Relaxed surfaces of SiC (F-43m)

Miller indices refer to the conventional cell with roughly a = 4.4 Å. A slab's termination, or an adsorbate's site, needn't be the most stable one. Unless it was free, the lattice is the bulk crystal's, which may come from another functional.

A (110) slab (10 C and 10 Si atoms), relaxed in r2SCAN:
20
Lattice="3.0803 0 0 0 4.3562 0 0 0 27.5814" pbc="T T F"
C 1.54 1.039 6.872
Si 0 0.193 7.102
Si 1.54 2.16 8.343
C 0 3.224 8.383
C 1.54 1.083 9.936
Si 0 4.349 9.952
Si 1.54 2.16 11.476
C 0 3.249 11.48
C 1.54 1.074 13.022
Si 0 4.342 13.021
Si 1.54 2.164 14.56
C 0 3.252 14.559
C 1.54 1.071 16.102
Si 0 4.338 16.105
Si 1.54 2.17 17.629
C 0 3.261 17.645
C 1.54 1.046 19.199
Si 0 4.338 19.238
Si 1.54 2.372 20.48
C 0 3.217 20.709

A (111) slab (6 C and 6 Si atoms), relaxed in r2SCAN with the first 4 atoms held:
12
Lattice="3.0803 0 0 -1.5402 2.6676 0 0 0 26.9241" pbc="T T F"
C 0 1.778 11.89
Si 1.54 0.889 12.519
C 1.54 0.889 14.405
Si 0 0 15.034
C 1.54 0.889 7.039
Si 0 0 7.405
C 0 0 9.398
Si 0 1.778 9.982
C 0 0 16.939
Si 0 1.778 17.549
C 0 1.778 19.475
Si 1.54 0.889 19.995

A (100) slab (14 C and 14 Si atoms), relaxed in r2SCAN with the first 12 atoms held:
28
Lattice="3.0803 0 0 0 6.1606 0 0 0 27.8777" pbc="T T F"
C 0 1.54 11.216
C 0 4.62 11.216
Si 1.54 1.54 12.305
Si 1.54 4.62 12.305
C 1.54 0 13.394
C 1.54 3.08 13.394
Si 0 0 14.483
Si 0 3.08 14.483
C 0 1.54 15.572
C 0 4.62 15.572
Si 1.54 1.54 16.662
Si 1.54 4.62 16.662
C 0 2.389 7.094
C 0 3.771 7.094
Si 1.54 1.706 7.904
Si 1.54 4.454 7.904
C 1.54 0 8.83
C 1.54 3.08 9.207
Si 0 0 10.042
Si 0 3.08 10.205
C 1.54 3.08 17.739
C 1.54 0 17.756
Si 0 3.08 18.823
Si 0 0 18.854
C 0 1.55 19.917
C 0 4.611 19.917
Si 1.54 1.685 21.022
Si 1.54 4.475 21.022

A (331) slab (15 C and 15 Si atoms), relaxed in r2SCAN with the first 12 atoms held:
30
Lattice="3.0803 0 0 1.5402 6.7134 0 0 0 27.9613" pbc="T T F"
Si 1.54 3.18 11.107
C 0 0 11.857
Si 3.08 5.653 12.107
C 1.54 2.473 12.856
Si 3.08 1.413 13.106
C 3.08 4.947 13.856
Si 1.54 3.887 14.106
C 3.08 0.707 14.855
Si 3.08 6.36 15.105
C 1.54 3.18 15.854
Si 3.08 2.12 16.104
C 3.08 5.653 16.854
C 1.54 0.993 6.921
Si 3.08 0.236 7.326
Si 1.54 2.523 7.957
C 3.08 3.483 7.979
C 1.54 5.958 8.875
Si 3.08 4.909 9.103
C 1.54 1.776 9.864
Si 3.08 0.731 10.103
C 3.08 4.24 10.891
Si 1.54 4.591 17.084
C 3.08 1.422 17.867
Si 1.54 0.359 18.08
C 1.54 3.881 18.841
Si 3.08 2.833 19.148
Si 1.54 5.327 19.978
C 3.08 6.323 19.957
Si 1.54 1.261 20.83
C 3.08 2.119 20.856
